Relaxed crystal structures

K2CaZrO4 (C2/m), relaxed in r2SCAN:
{"group": "C2/m", "cell": {"a": 12.407, "b": 3.335, "c": 5.905, "beta": 99.74}, "sites": [["K", "4i", 0.2483, 0, 0.7451], ["Zr", "2a", 0, 0, 0], ["Ca", "2d", 0, 0.5, 0.5], ["O", "4i", 0.0927, 0, 0.3307], ["O", "4i", 0.5916, 0, 0.8901]]}

K2MgZrO4 (C2/m), relaxed in r2SCAN:
{"group": "C2/m", "cell": {"a": 12.319, "b": 3.233, "c": 5.554, "beta": 98.41}, "sites": [["K", "4i", 0.2477, 0, 0.7384], ["Zr", "2a", 0, 0, 0], ["Mg", "2d", 0, 0.5, 0.5], ["O", "4i", 0.0872, 0, 0.3525], ["O", "4i", 0.592, 0, 0.8761]]}

K2YScO4 (C2/m), relaxed in r2SCAN:
{"group": "C2/m", "cell": {"a": 12.452, "b": 3.337, "c": 5.784, "beta": 98.98}, "sites": [["K", "4i", 0.2514, 0, 0.756], ["Sc", "2a", 0, 0, 0], ["Y", "2d", 0, 0.5, 0.5], ["O", "4i", 0.0922, 0, 0.3496], ["O", "4i", 0.5897, 0, 0.8757]]}

K2BiScO4 (C2/m), relaxed in r2SCAN:
{"group": "C2/m", "cell": {"a": 12.475, "b": 3.377, "c": 5.965, "beta": 99.83}, "sites": [["K", "4i", 0.2487, 0, 0.7559], ["Sc", "2a", 0, 0, 0], ["Bi", "2d", 0, 0.5, 0.5], ["O", "4i", 0.098, 0, 0.3363], ["O", "4i", 0.5906, 0, 0.8865]]}

K2LaYO4 (C2/m), relaxed in r2SCAN:
{"group": "C2/m", "cell": {"a": 12.593, "b": 3.578, "c": 6.229, "beta": 99.54}, "sites": [["K", "4i", 0.2518, 0, 0.7574], ["Y", "2a", 0, 0, 0], ["La", "2d", 0, 0.5, 0.5], ["O", "4i", 0.0961, 0, 0.3494], ["O", "4i", 0.5935, 0, 0.877]]}

K2YScO4 (C2/m), relaxed in r2SCANh:
{"group": "C2/m", "cell": {"a": 12.436, "b": 3.331, "c": 5.774, "beta": 98.95}, "sites": [["K", "4i", 0.2513, 0, 0.7561], ["Sc", "2a", 0, 0, 0], ["Y", "2d", 0, 0.5, 0.5], ["O", "4i", 0.092, 0, 0.3493], ["O", "4i", 0.5895, 0, 0.8756]]}

K2YScO4 (P2/c), relaxed in r2SCAN:
{"group": "P2/c", "cell": {"a": 6.451, "b": 6.682, "c": 5.769, "beta": 107.43}, "sites": [["K", "2f", 0.5, 0.8799, 0.25], ["K", "2f", 0.5, 0.3697, 0.25], ["Sc", "2e", 0, 0.1215, 0.25], ["Y", "2e", 0, 0.6296, 0.25], ["O", "4g", 0.1785, 0.1146, 0.985], ["O", "4g", 0.1853, 0.6362, 0.9689]]}

K2YScO4 (P2/m), relaxed in r2SCAN:
{"group": "P2/m", "cell": {"a": 6.446, "b": 3.34, "c": 5.779, "beta": 107.37}, "sites": [["K", "1g", 0.5, 0, 0.5], ["K", "1e", 0.5, 0.5, 0], ["Sc", "1a", 0, 0, 0], ["Y", "1f", 0, 0.5, 0.5], ["O", "2m", 0.1833, 0, 0.7419], ["O", "2n", 0.1806, 0.5, 0.2151]]}
